Relaxed structures from a DFT study of these cases:
- a single Rh adatom on bare α-Al2O3(0001)
- a 2-atom Rh cluster on bare α-Al2O3(0001)
- a 3-atom Rh cluster on bare α-Al2O3(0001)
- a 4-atom Rh cluster on bare α-Al2O3(0001)
- a 5-atom Rh cluster on bare α-Al2O3(0001)
- a 6-atom Rh cluster on bare α-Al2O3(0001)

They can include metastable forms and reference structures, such as a clean host or a free molecule. Learned potentials proposed many of the starting structures, and made any amorphous part.

A slab (Al56O84Rh3, net moment 5 μB), relaxed in r2SCAN+rVV10 with the first 35 atoms held:
143
Lattice="12.5758 0 0 -6.2879 10.891 0 0 0 25.3" pbc="T T F"
Al 0.001 0 2
Al 8.085 1.556 2
Al 3.594 3.112 2
Al -0.897 4.668 2
Al 7.187 6.224 2
Al 2.696 7.78 2
Al -1.796 9.336 2
O 11.002 0.59 2.137
O 1.299 1.069 2.137
O 3.871 1.453 2.137
O 6.511 2.146 2.137
O 9.383 2.625 2.137
O -0.621 3.009 2.137
O 2.019 3.702 2.137
O 4.892 4.181 2.137
O 7.464 4.565 2.137
O -2.472 5.258 2.137
O 0.401 5.737 2.137
O 2.972 6.121 2.137
O 5.612 6.814 2.137
O -4.091 7.293 2.137
O -1.519 7.677 2.137
O 1.121 8.369 2.137
O 3.994 8.848 2.137
O 6.565 9.233 2.137
O -3.37 9.925 2.137
O -0.498 10.404 2.137
O 2.074 10.789 2.137
Al 5.39 1.038 3.002
Al 0.899 2.593 3.002
Al 8.984 4.149 3.002
Al 4.492 5.705 3.002
Al 0.001 7.261 3.002
Al -4.49 8.817 3.002
Al 3.594 10.373 3.002
Al 2.696 0.52 3.287
Al 10.783 2.074 3.281
Al 6.286 3.631 3.283
Al 1.798 5.184 3.284
Al -2.695 6.743 3.285
Al 5.391 8.3 3.286
Al 0.899 9.853 3.278
O 4.269 0.063 4.278
O 6.785 0.561 4.266
O 9.601 0.942 4.269
O -0.211 1.621 4.279
O 2.297 2.118 4.279
O 5.101 2.493 4.282
O 7.873 3.182 4.272
O 10.384 3.676 4.282
O 0.612 4.048 4.282
O 3.381 4.729 4.284
O 5.899 5.228 4.292
O 8.692 5.604 4.291
O -1.115 6.282 4.286
O 1.403 6.779 4.28
O 4.21 7.152 4.281
O 6.97 7.844 4.291
O -3.09 8.337 4.291
O -0.29 8.704 4.277
O 2.483 9.391 4.273
O 4.999 9.895 4.286
O -4.779 10.267 4.293
Al 8.081 1.556 5.131
Al 0.003 0.01 5.189
Al 3.588 3.107 5.18
Al -0.895 4.66 5.179
Al 7.185 6.232 5.187
Al 2.704 7.775 5.162
Al -1.799 9.339 5.173
Al 5.38 1.048 5.606
Al 0.904 2.588 5.589
Al 8.984 4.157 5.576
Al 4.495 5.701 5.588
Al -0.007 7.247 5.572
Al -4.497 8.825 5.599
Al 3.615 10.37 5.597
O 8.366 0.111 6.399
O 6.707 2.054 6.443
O -0.692 10.283 6.427
O 11.194 0.487 6.459
O 1.118 0.978 6.494
O 3.866 1.668 6.466
O 9.196 2.553 6.482
O -0.609 3.217 6.477
O 2.192 3.588 6.483
O 4.71 4.085 6.485
O 7.487 4.753 6.514
O -2.304 5.146 6.487
O 0.216 5.644 6.484
O 2.985 6.323 6.48
O 5.783 6.694 6.5
O 8.296 7.201 6.491
O -1.49 7.881 6.507
O 1.293 8.247 6.456
O 3.801 8.74 6.473
O 6.565 9.439 6.506
O -3.195 9.813 6.497
Al 0.899 9.853 7.311
Al 2.711 0.526 7.502
Al 10.788 2.061 7.468
Al 6.268 3.604 7.47
Al 1.804 5.177 7.477
Al -2.695 6.75 7.489
Al 5.368 8.322 7.51
Al 8.098 1.541 7.676
Al 2.706 7.78 7.745
Al 3.607 3.087 7.768
Al -0.897 4.663 7.762
Al 7.176 6.228 7.775
Al -1.784 9.371 7.774
Al 6.262 10.887 7.783
O 6.914 0.419 8.437
O 4.138 0.001 8.638
O 9.598 1.127 8.551
O -0.405 1.529 8.637
O 2.477 2.003 8.644
O 5.131 2.652 8.608
O -2.019 3.551 8.616
O 0.624 4.252 8.625
O 3.2 4.625 8.624
O 6.07 5.096 8.64
O 8.701 5.806 8.634
O -1.302 6.188 8.63
O 1.578 6.682 8.613
O 4.206 7.362 8.64
O 6.78 7.758 8.642
O -2.903 8.241 8.634
O -0.237 8.943 8.643
O 2.29 9.335 8.575
O -4.774 10.478 8.639
O 7.679 3.024 8.695
Al 8.981 4.141 8.692
Al -0.005 7.258 8.725
O 5.097 9.814 8.656
Al 0.9 2.592 8.768
Al 4.494 5.699 8.758
Al -4.486 8.821 8.776
Al 3.549 10.422 9.102
Al 5.418 1.035 9.155
Rh 1.214 10.322 10.324
Rh 7.091 1.942 10.776
Rh 7.873 0.447 12.457

A slab (Al56O84Rh3, net moment 5 μB), relaxed in r2SCAN+rVV10 with the first 35 atoms held:
143
Lattice="12.5758 0 0 -6.2879 10.891 0 0 0 25.3" pbc="T T F"
Al 0.001 0 2
Al 8.085 1.556 2
Al 3.594 3.112 2
Al -0.897 4.668 2
Al 7.187 6.224 2
Al 2.696 7.78 2
Al -1.796 9.336 2
O 11.002 0.59 2.137
O 1.299 1.069 2.137
O 3.871 1.453 2.137
O 6.511 2.146 2.137
O 9.383 2.625 2.137
O -0.621 3.009 2.137
O 2.019 3.702 2.137
O 4.892 4.181 2.137
O 7.464 4.565 2.137
O -2.472 5.258 2.137
O 0.401 5.737 2.137
O 2.972 6.121 2.137
O 5.612 6.814 2.137
O -4.091 7.293 2.137
O -1.519 7.677 2.137
O 1.121 8.369 2.137
O 3.994 8.848 2.137
O 6.565 9.233 2.137
O -3.37 9.925 2.137
O -0.498 10.404 2.137
O 2.074 10.789 2.137
Al 5.39 1.038 3.002
Al 0.899 2.593 3.002
Al 8.984 4.149 3.002
Al 4.492 5.705 3.002
Al 0.001 7.261 3.002
Al -4.49 8.817 3.002
Al 3.594 10.373 3.002
Al 2.689 0.519 3.283
Al 10.782 2.072 3.285
Al 6.291 3.636 3.285
Al 1.797 5.191 3.286
Al -2.695 6.739 3.279
Al 5.392 8.3 3.29
Al 0.903 9.849 3.279
O 4.283 0.065 4.269
O 6.794 0.568 4.282
O 9.598 0.935 4.28
O -0.204 1.615 4.283
O 2.326 2.114 4.305
O 5.093 2.49 4.294
O 7.858 3.159 4.297
O 10.383 3.663 4.279
O 0.622 4.037 4.281
O 3.375 4.743 4.284
O 5.891 5.227 4.287
O 8.69 5.586 4.275
O -1.109 6.28 4.275
O 1.403 6.79 4.287
O 4.202 7.16 4.294
O 6.965 7.84 4.278
O -3.097 8.334 4.261
O -0.285 8.727 4.274
O 2.482 9.402 4.28
O 4.992 9.898 4.279
O -4.778 10.271 4.278
Al -1.815 9.321 5.13
Al 8.105 1.539 5.192
Al 3.596 3.155 5.192
Al -0.89 4.659 5.163
Al 7.183 6.222 5.181
Al 2.695 7.795 5.194
Al 6.288 10.885 5.185
Al 5.393 1.032 5.504
Al 0.911 2.582 5.596
Al 8.969 4.138 5.58
Al 4.488 5.73 5.604
Al 0.02 7.256 5.605
Al -4.51 8.819 5.616
Al 3.607 10.366 5.594
O 8.293 7.166 6.427
O -1.514 7.894 6.41
O -3.175 9.82 6.433
O 8.381 0.107 6.475
O 11.178 0.479 6.484
O 1.129 0.967 6.487
O 6.622 2.002 6.531
O 9.183 2.525 6.487
O -0.607 3.207 6.475
O 2.213 3.571 6.497
O 4.696 4.101 6.478
O 7.477 4.768 6.499
O -2.299 5.133 6.454
O 0.214 5.622 6.467
O 2.966 6.336 6.503
O 5.788 6.711 6.5
O 1.301 8.276 6.473
O 3.808 8.76 6.501
O 6.554 9.45 6.46
O -0.679 10.355 6.499
O 3.969 1.586 6.589
Al -2.704 6.735 7.345
Al 2.663 0.468 7.52
Al 10.792 2.059 7.48
Al 6.281 3.674 7.519
Al 1.776 5.218 7.512
Al 5.419 8.309 7.518
Al 0.914 9.85 7.49
Al -0.883 4.662 7.74
Al -1.818 9.295 7.668
Al 8.088 1.546 7.798
Al 3.582 3.14 7.809
Al 7.205 6.283 7.788
Al 2.67 7.78 7.786
Al -6.261 10.857 7.777
Al 5.376 1.079 8.165
O -2.983 8.191 8.477
O 6.924 0.442 8.586
O 9.612 1.138 8.64
O -0.39 1.509 8.627
O 2.474 1.99 8.64
O 5.116 2.719 8.61
O 7.686 3.085 8.628
O -2.008 3.563 8.612
O 0.619 4.245 8.634
O 6.081 5.157 8.647
O 8.743 5.813 8.628
O -1.289 6.218 8.556
O 4.207 7.377 8.648
O 6.847 7.804 8.639
O -0.305 8.909 8.594
O 5.171 9.786 8.649
O -4.747 10.413 8.608
O -2.147 10.817 8.637
Al 8.988 4.141 8.742
O 3.184 4.671 8.65
O 1.506 6.707 8.651
O 2.285 9.31 8.653
Al 0.9 2.582 8.793
Al 4.499 5.724 8.811
Al 3.597 10.368 8.783
Al -0.034 7.291 9.153
Al -4.454 8.828 9.277
Rh -2.23 7.183 10.332
Rh -1.656 9.679 10.543
Rh -3.587 8.947 11.63

A slab (Al56O84Rh3, net moment 3 μB), relaxed in r2SCAN+rVV10 with the first 35 atoms held:
143
Lattice="12.5758 0 0 -6.2879 10.891 0 0 0 25.3" pbc="T T F"
Al 0.001 0 2
Al 8.085 1.556 2
Al 3.594 3.112 2
Al -0.897 4.668 2
Al 7.187 6.224 2
Al 2.696 7.78 2
Al -1.796 9.336 2
O 11.002 0.59 2.137
O 1.299 1.069 2.137
O 3.871 1.453 2.137
O 6.511 2.146 2.137
O 9.383 2.625 2.137
O -0.621 3.009 2.137
O 2.019 3.702 2.137
O 4.892 4.181 2.137
O 7.464 4.565 2.137
O -2.472 5.258 2.137
O 0.401 5.737 2.137
O 2.972 6.121 2.137
O 5.612 6.814 2.137
O -4.091 7.293 2.137
O -1.519 7.677 2.137
O 1.121 8.369 2.137
O 3.994 8.848 2.137
O 6.565 9.233 2.137
O -3.37 9.925 2.137
O -0.498 10.404 2.137
O 2.074 10.789 2.137
Al 5.39 1.038 3.002
Al 0.899 2.593 3.002
Al 8.984 4.149 3.002
Al 4.492 5.705 3.002
Al 0.001 7.261 3.002
Al -4.49 8.817 3.002
Al 3.594 10.373 3.002
Al 2.695 0.519 3.285
Al 10.781 2.076 3.285
Al 6.289 3.63 3.278
Al 1.798 5.188 3.286
Al -2.692 6.742 3.281
Al 5.387 8.298 3.284
Al 0.9 9.852 3.285
O 4.273 0.06 4.288
O 6.792 0.557 4.281
O 9.599 0.927 4.278
O -0.215 1.619 4.286
O 2.302 2.114 4.288
O 5.099 2.481 4.277
O 7.87 3.169 4.277
O 10.387 3.673 4.285
O 0.61 4.045 4.287
O 3.373 4.732 4.278
O 5.888 5.227 4.267
O 8.701 5.606 4.267
O -1.11 6.29 4.28
O 1.398 6.787 4.28
O 4.202 7.16 4.281
O 6.976 7.848 4.273
O -3.089 8.344 4.284
O -0.288 8.715 4.283
O 2.483 9.396 4.287
O 4.998 9.894 4.289
O -4.78 10.271 4.287
Al 7.185 6.223 5.131
Al -0.001 0.004 5.184
Al 8.096 1.55 5.166
Al 3.592 3.116 5.169
Al -0.896 4.677 5.184
Al 2.692 7.775 5.184
Al -1.794 9.331 5.181
Al 5.383 1.025 5.575
Al 0.892 2.6 5.591
Al 9.002 4.147 5.599
Al 4.482 5.715 5.604
Al 0.006 7.262 5.585
Al -4.491 8.822 5.579
Al 3.596 10.365 5.591
O 4.703 4.059 6.433
O 7.471 4.789 6.414
O 5.803 6.716 6.443
O 8.372 0.102 6.481
O 11.171 0.474 6.491
O 1.112 0.98 6.485
O 3.902 1.662 6.514
O 6.675 2.028 6.463
O 9.188 2.514 6.464
O -0.62 3.219 6.488
O 2.193 3.592 6.483
O -2.29 5.159 6.466
O 0.213 5.651 6.49
O 2.968 6.338 6.467
O 8.312 7.202 6.47
O -1.506 7.887 6.483
O 1.291 8.257 6.486
O 3.813 8.747 6.495
O 6.585 9.431 6.499
O -3.203 9.813 6.493
O -0.686 10.311 6.483
Al 6.304 3.635 7.315
Al 2.691 0.531 7.489
Al 10.76 2.093 7.491
Al 1.801 5.197 7.486
Al -2.684 6.737 7.46
Al 5.38 8.271 7.494
Al 0.904 9.851 7.479
Al 7.19 6.227 7.675
Al 12.564 0.004 7.766
Al 8.089 1.572 7.752
Al 3.592 3.148 7.761
Al -0.928 4.663 7.773
Al 2.713 7.757 7.776
Al -1.799 9.338 7.767
O 5.994 5.108 8.445
O 6.96 0.467 8.615
O 9.592 1.144 8.638
O -0.408 1.532 8.63
O 2.478 2.024 8.63
O 7.67 3.129 8.574
O 10.508 3.57 8.622
O 0.61 4.257 8.627
O 3.211 4.669 8.611
O 8.688 5.785 8.597
O -1.313 6.197 8.636
O 1.573 6.672 8.639
O 4.227 7.317 8.645
O 6.797 7.71 8.628
O -2.927 8.22 8.625
O -0.279 8.923 8.629
O 2.3 9.297 8.627
O 5.167 9.771 8.634
O -4.775 10.488 8.632
O -2.2 10.864 8.635
O 5.126 2.736 8.679
Al -4.504 8.824 8.709
Al 5.383 1.047 8.755
Al 0.895 2.6 8.774
Al -0.004 7.261 8.752
Al 3.593 10.373 8.769
Al 4.483 5.694 9.138
Al 8.976 4.123 9.159
Rh 6.176 4.177 10.307
Rh 8.095 5.684 10.744
Rh 7.036 4.451 12.447

A slab (Al56O84Rh3, net moment 3 μB), relaxed in r2SCAN+rVV10 with the first 35 atoms held:
143
Lattice="12.5758 0 0 -6.2879 10.891 0 0 0 25.3" pbc="T T F"
Al 0.001 0 2
Al 8.085 1.556 2
Al 3.594 3.112 2
Al -0.897 4.668 2
Al 7.187 6.224 2
Al 2.696 7.78 2
Al -1.796 9.336 2
O 11.002 0.59 2.137
O 1.299 1.069 2.137
O 3.871 1.453 2.137
O 6.511 2.146 2.137
O 9.383 2.625 2.137
O -0.621 3.009 2.137
O 2.019 3.702 2.137
O 4.892 4.181 2.137
O 7.464 4.565 2.137
O -2.472 5.258 2.137
O 0.401 5.737 2.137
O 2.972 6.121 2.137
O 5.612 6.814 2.137
O -4.091 7.293 2.137
O -1.519 7.677 2.137
O 1.121 8.369 2.137
O 3.994 8.848 2.137
O 6.565 9.233 2.137
O -3.37 9.925 2.137
O -0.498 10.404 2.137
O 2.074 10.789 2.137
Al 5.39 1.038 3.002
Al 0.899 2.593 3.002
Al 8.984 4.149 3.002
Al 4.492 5.705 3.002
Al 0.001 7.261 3.002
Al -4.49 8.817 3.002
Al 3.594 10.373 3.002
Al 2.696 0.518 3.284
Al 10.782 2.077 3.282
Al 6.288 3.631 3.277
Al 1.795 5.187 3.283
Al -2.693 6.741 3.284
Al 5.391 8.299 3.283
Al 0.897 9.853 3.279
O 4.277 0.06 4.284
O 6.793 0.554 4.267
O 9.597 0.927 4.273
O -0.218 1.616 4.289
O 2.292 2.116 4.277
O 5.099 2.492 4.276
O 7.872 3.18 4.267
O 10.388 3.673 4.28
O 0.608 4.044 4.286
O 3.376 4.732 4.28
O 5.887 5.237 4.277
O 8.7 5.604 4.278
O -1.108 6.288 4.279
O 1.404 6.784 4.283
O 4.204 7.161 4.288
O 6.969 7.842 4.288
O -3.089 8.341 4.286
O -0.284 8.709 4.28
O 2.484 9.396 4.283
O 4.997 9.896 4.287
O -4.777 10.268 4.285
Al 8.086 1.559 5.133
Al 0.005 -0.001 5.184
Al 3.583 3.106 5.165
Al -0.899 4.674 5.184
Al 7.191 6.224 5.17
Al 2.691 7.781 5.182
Al -1.789 9.33 5.184
Al 5.38 1.024 5.598
Al 0.891 2.596 5.59
Al 8.997 4.154 5.602
Al 4.485 5.718 5.573
Al -0.001 7.257 5.584
Al -4.482 8.819 5.59
Al 3.599 10.371 5.576
O 6.701 2.028 6.415
O 9.203 2.51 6.443
O 7.453 4.79 6.434
O 8.37 0.093 6.471
O 11.163 0.474 6.499
O 1.114 0.98 6.489
O 3.872 1.679 6.461
O -0.619 3.217 6.493
O 2.191 3.591 6.479
O 4.707 4.099 6.462
O -2.283 5.153 6.466
O 0.218 5.645 6.485
O 2.985 6.331 6.483
O 5.776 6.682 6.514
O 8.303 7.197 6.482
O -1.5 7.883 6.489
O 1.297 8.253 6.481
O 3.813 8.761 6.492
O 6.582 9.439 6.484
O -3.189 9.82 6.486
O -0.674 10.296 6.466
Al 6.284 3.615 7.319
Al 2.722 0.528 7.49
Al 10.762 2.098 7.493
Al 1.791 5.184 7.48
Al -2.687 6.735 7.485
Al 5.404 8.297 7.49
Al 0.89 9.848 7.461
Al 8.087 1.552 7.677
Al 3.604 3.101 7.75
Al 0.012 0.009 7.766
Al -0.924 4.665 7.774
Al 7.219 6.207 7.761
Al 2.699 7.782 7.767
Al -1.785 9.365 7.773
O 7.715 3.146 8.45
O 4.127 0.008 8.621
O 6.955 0.477 8.599
O 9.569 1.152 8.628
O -0.408 1.532 8.633
O 2.483 2.013 8.636
O 5.161 2.686 8.568
O -2.063 3.573 8.644
O 0.615 4.252 8.627
O 3.211 4.631 8.613
O 8.727 5.778 8.611
O -1.295 6.194 8.638
O 1.58 6.673 8.629
O 4.222 7.366 8.634
O 6.803 7.734 8.629
O -2.905 8.236 8.626
O -0.264 8.932 8.636
O 2.294 9.318 8.623
O 5.184 9.784 8.631
O -4.755 10.479 8.629
O 6.095 5.085 8.678
Al 4.503 5.708 8.744
Al 3.607 10.381 8.697
Al 0.9 2.595 8.768
Al 0.003 7.266 8.754
Al -4.482 8.818 8.772
Al 8.981 4.163 9.132
Al 5.372 1.06 9.156
Rh 6.817 3.464 10.32
Rh 7.163 1.048 10.748
Rh 6.645 2.579 12.461

A slab (Al56O84Rh3, net moment 5 μB), relaxed in PBEsol with the first 35 atoms held:
143
Lattice="12.5758 0 0 -6.2879 10.891 0 0 0 25.3" pbc="T T F"
Al 0.001 0 2
Al 8.085 1.556 2
Al 3.594 3.112 2
Al -0.897 4.668 2
Al 7.187 6.224 2
Al 2.696 7.78 2
Al -1.796 9.336 2
O 11.002 0.59 2.137
O 1.299 1.069 2.137
O 3.871 1.453 2.137
O 6.511 2.146 2.137
O 9.383 2.625 2.137
O -0.621 3.009 2.137
O 2.019 3.702 2.137
O 4.892 4.181 2.137
O 7.464 4.565 2.137
O -2.472 5.258 2.137
O 0.401 5.737 2.137
O 2.972 6.121 2.137
O 5.612 6.814 2.137
O -4.091 7.293 2.137
O -1.519 7.677 2.137
O 1.121 8.369 2.137
O 3.994 8.848 2.137
O 6.565 9.233 2.137
O -3.37 9.925 2.137
O -0.498 10.404 2.137
O 2.074 10.789 2.137
Al 5.39 1.038 3.002
Al 0.899 2.593 3.002
Al 8.984 4.149 3.002
Al 4.492 5.705 3.002
Al 0.001 7.261 3.002
Al -4.49 8.817 3.002
Al 3.594 10.373 3.002
Al 2.689 0.519 3.294
Al 10.783 2.071 3.297
Al 6.291 3.635 3.296
Al 1.797 5.191 3.298
Al -2.695 6.739 3.291
Al 5.392 8.3 3.302
Al 0.903 9.849 3.29
O 4.281 0.067 4.278
O 6.793 0.566 4.291
O 9.6 0.936 4.29
O -0.205 1.617 4.293
O 2.324 2.112 4.315
O 5.094 2.491 4.302
O 7.857 3.16 4.306
O 10.383 3.662 4.289
O 0.625 4.037 4.29
O 3.373 4.743 4.295
O 5.89 5.224 4.297
O 8.692 5.586 4.283
O -1.111 6.282 4.284
O 1.403 6.787 4.296
O 4.203 7.16 4.303
O 6.963 7.842 4.286
O -3.099 8.333 4.27
O -0.282 8.728 4.284
O 2.481 9.404 4.288
O 4.991 9.898 4.287
O -4.775 10.272 4.289
Al -1.815 9.322 5.143
Al 8.104 1.538 5.206
Al 3.596 3.151 5.208
Al -0.887 4.659 5.175
Al 7.183 6.223 5.192
Al 2.694 7.796 5.206
Al 6.287 10.885 5.199
Al 5.392 1.033 5.518
Al 0.911 2.58 5.609
Al 8.97 4.137 5.588
Al 4.486 5.729 5.617
Al 0.021 7.258 5.62
Al -4.509 8.822 5.631
Al 3.608 10.366 5.605
O 8.293 7.165 6.437
O -1.517 7.894 6.423
O 8.385 0.108 6.493
O 11.177 0.479 6.503
O 1.13 0.968 6.51
O 6.623 2.005 6.546
O 9.185 2.531 6.508
O -0.603 3.206 6.496
O 2.209 3.57 6.519
O 4.697 4.101 6.5
O 7.484 4.767 6.523
O -2.299 5.132 6.474
O 0.213 5.622 6.487
O 2.966 6.334 6.524
O 5.785 6.709 6.519
O 1.304 8.277 6.486
O 3.81 8.762 6.521
O 6.552 9.45 6.475
O -3.172 9.822 6.454
O -0.68 10.361 6.521
O 3.965 1.587 6.605
Al -2.706 6.735 7.355
Al 2.664 0.465 7.548
Al 10.796 2.059 7.506
Al 6.282 3.672 7.545
Al 1.775 5.219 7.541
Al 5.419 8.309 7.543
Al 0.915 9.85 7.516
Al -1.812 9.294 7.697
Al 8.091 1.547 7.823
Al 3.584 3.136 7.836
Al -0.88 4.665 7.766
Al 7.206 6.288 7.812
Al 2.667 7.78 7.812
Al -6.257 10.853 7.805
Al 5.387 1.076 8.188
O -2.995 8.185 8.493
O 6.936 0.439 8.617
O 5.12 2.719 8.644
O -1.997 3.56 8.643
O -1.296 6.224 8.59
O -0.3 8.915 8.61
O -4.744 10.412 8.646
O 9.617 1.149 8.671
O -0.396 1.502 8.659
O 2.483 1.981 8.675
O 7.678 3.082 8.662
Al 8.988 4.143 8.706
O 0.621 4.255 8.67
O 3.176 4.666 8.684
O 6.092 5.152 8.68
O 8.75 5.828 8.657
O 1.507 6.704 8.687
O 4.207 7.386 8.68
O 6.838 7.804 8.665
O 2.278 9.306 8.685
O 5.179 9.78 8.685
O -2.148 10.819 8.681
Al 0.901 2.582 8.775
Al 4.5 5.724 8.796
Al 3.597 10.369 8.764
Al -0.035 7.306 9.187
Al -4.466 8.824 9.337
Rh -2.244 7.191 10.324
Rh -1.892 9.676 10.576
Rh -3.709 8.764 11.7

A slab (Al56O84Rh3, net moment 5 μB), relaxed in rev-vdW-DF2 with the first 35 atoms held:
143
Lattice="12.5758 0 0 -6.2879 10.891 0 0 0 25.3" pbc="T T F"
Al 0.001 0 2
Al 8.085 1.556 2
Al 3.594 3.112 2
Al -0.897 4.668 2
Al 7.187 6.224 2
Al 2.696 7.78 2
Al -1.796 9.336 2
O 11.002 0.59 2.137
O 1.299 1.069 2.137
O 3.871 1.453 2.137
O 6.511 2.146 2.137
O 9.383 2.625 2.137
O -0.621 3.009 2.137
O 2.019 3.702 2.137
O 4.892 4.181 2.137
O 7.464 4.565 2.137
O -2.472 5.258 2.137
O 0.401 5.737 2.137
O 2.972 6.121 2.137
O 5.612 6.814 2.137
O -4.091 7.293 2.137
O -1.519 7.677 2.137
O 1.121 8.369 2.137
O 3.994 8.848 2.137
O 6.565 9.233 2.137
O -3.37 9.925 2.137
O -0.498 10.404 2.137
O 2.074 10.789 2.137
Al 5.39 1.038 3.002
Al 0.899 2.593 3.002
Al 8.984 4.149 3.002
Al 4.492 5.705 3.002
Al 0.001 7.261 3.002
Al -4.49 8.817 3.002
Al 3.594 10.373 3.002
Al 2.689 0.519 3.303
Al 10.783 2.072 3.304
Al 6.291 3.636 3.305
Al 1.797 5.191 3.306
Al -2.696 6.739 3.299
Al 5.391 8.299 3.309
Al 0.904 9.849 3.299
O 4.28 0.066 4.29
O 6.793 0.565 4.3
O 9.601 0.936 4.297
O -0.206 1.618 4.302
O 2.326 2.112 4.325
O 5.095 2.491 4.313
O 7.856 3.159 4.316
O 10.383 3.662 4.298
O 0.623 4.039 4.301
O 3.372 4.743 4.302
O 5.89 5.224 4.304
O 8.693 5.587 4.293
O -1.111 6.282 4.293
O 1.403 6.787 4.305
O 4.203 7.161 4.31
O 6.964 7.841 4.296
O -3.097 8.333 4.281
O -0.284 8.728 4.296
O 2.48 9.402 4.297
O 4.993 9.897 4.298
O -4.775 10.272 4.298
Al 8.106 1.537 5.215
Al 3.596 3.154 5.217
Al -0.891 4.659 5.189
Al 7.182 6.221 5.203
Al 2.696 7.793 5.216
Al -1.815 9.323 5.16
Al 6.289 10.887 5.21
Al 5.391 1.033 5.538
Al 0.91 2.583 5.629
Al 8.97 4.137 5.614
Al 4.487 5.729 5.635
Al 0.02 7.258 5.633
Al -4.51 8.819 5.643
Al 3.608 10.365 5.626
O 8.381 0.106 6.508
O 11.18 0.483 6.521
O 1.131 0.967 6.524
O 9.188 2.522 6.523
O -0.609 3.207 6.515
O 2.212 3.575 6.536
O 4.698 4.098 6.514
O 7.473 4.768 6.531
O -2.296 5.136 6.493
O 0.215 5.625 6.51
O 2.964 6.333 6.537
O 5.787 6.712 6.532
O 8.296 7.167 6.463
O -1.519 7.891 6.45
O 1.303 8.277 6.508
O 3.813 8.755 6.536
O 6.551 9.448 6.496
O -3.177 9.819 6.479
O -0.678 10.357 6.54
O 3.962 1.587 6.628
O 6.624 2.008 6.566
Al -2.706 6.733 7.389
Al 10.794 2.061 7.522
Al 0.917 9.849 7.533
Al 2.659 0.467 7.562
Al 6.282 3.674 7.555
Al 1.778 5.216 7.554
Al 5.416 8.307 7.555
Al -1.812 9.293 7.726
Al 8.096 1.548 7.838
Al -0.884 4.665 7.789
Al 7.203 6.281 7.828
Al 2.675 7.779 7.829
Al -6.263 10.858 7.823
Al 3.582 3.138 7.854
Al 5.386 1.077 8.241
O -2.989 8.19 8.547
O 6.941 0.441 8.643
O -1.295 6.225 8.628
O -0.299 8.909 8.638
O 9.616 1.145 8.702
O -0.393 1.507 8.689
O 2.477 1.986 8.704
O 5.119 2.723 8.672
O 7.684 3.083 8.688
O -2.003 3.564 8.678
O 0.618 4.251 8.699
O 3.181 4.666 8.713
O 6.087 5.152 8.707
O 8.743 5.817 8.683
O 1.516 6.702 8.71
O 4.208 7.379 8.708
O 6.834 7.798 8.689
O 2.285 9.305 8.714
O 5.173 9.784 8.712
O -4.749 10.416 8.672
O -2.151 10.818 8.709
Al 8.988 4.142 8.845
Al 0.9 2.584 8.88
Al 4.5 5.721 8.895
Al 3.596 10.37 8.876
Al -0.023 7.301 9.215
Al -4.481 8.825 9.358
Rh -2.228 7.203 10.412
Rh -1.886 9.718 10.658
Rh -3.739 8.802 11.755
